Relaxed structures from a DFT study of gaseous RhCp(CO)(PF3); name: carbonyl(cyclopentadienyl)(trifluorophosphine)rhodium

They can include metastable forms and fragments. An ion may have rearranged or come apart. Learned potentials proposed many of the starting structures.

The neutral form of RhCp(CO)(PF3) (6 C, 3 F, 5 H, 1 O, 1 P and 1 Rh atoms, singlet), relaxed in ωB97X-D3(BJ):
17
pbc="F F F"
Rh -0.17 0.279 -0.447
C 0.347 -0.938 1.32
C 1.323 -1.276 0.32
C 2.018 -0.09 0.005
C 1.542 0.967 0.88
C 0.55 0.43 1.723
H -0.344 -1.638 1.789
H 1.457 -2.252 -0.143
H 2.81 0.013 -0.736
H 1.917 1.989 0.896
H -0.001 0.959 2.499
C -0.237 1.407 -1.926
O -0.268 2.101 -2.835
F -2.514 -1.838 -0.925
P -2.186 -0.314 -0.763
F -3.26 -0.019 0.339
F -2.984 0.22 -1.995

The cation of RhCp(CO)(PF3) (6 C, 3 F, 5 H, 1 O, 1 P and 1 Rh atoms, charge +1, doublet), relaxed in ωB97X-D3(BJ):
17
pbc="F F F"
Rh -0.063 0.611 0.12
C 0.219 -1.467 -0.627
C -0.281 -0.683 -1.693
C -1.571 -0.165 -1.296
C -1.891 -0.701 -0.016
C -0.756 -1.436 0.441
H 1.175 -1.993 -0.607
H 0.224 -0.487 -2.639
H -2.222 0.458 -1.91
H -2.801 -0.506 0.554
H -0.681 -1.975 1.386
C 0.375 2.34 -0.674
O 0.638 3.31 -1.183
F 2.85 1.385 1.316
P 1.531 0.676 1.673
F 1.201 1.335 3.025
F 2.053 -0.701 2.131

The anion of RhCp(CO)(PF3) (6 C, 3 F, 5 H, 1 O, 1 P and 1 Rh atoms, charge -1, doublet), relaxed in ωB97X-D3(BJ):
17
pbc="F F F"
Rh -0.314 0.316 -0.55
C 0.407 -0.934 1.325
C 1.343 -1.311 0.313
C 2.212 -0.206 0.094
C 1.809 0.854 0.95
C 0.69 0.413 1.709
H -0.355 -1.579 1.764
H 1.4 -2.284 -0.177
H 3.012 -0.161 -0.648
H 2.247 1.854 0.983
H 0.16 0.986 2.471
C -0.276 1.474 -2.02
O -0.533 2.115 -2.955
F -2.835 -1.748 -0.919
P -2.327 -0.231 -0.737
F -3.455 0.113 0.359
F -3.184 0.328 -1.963
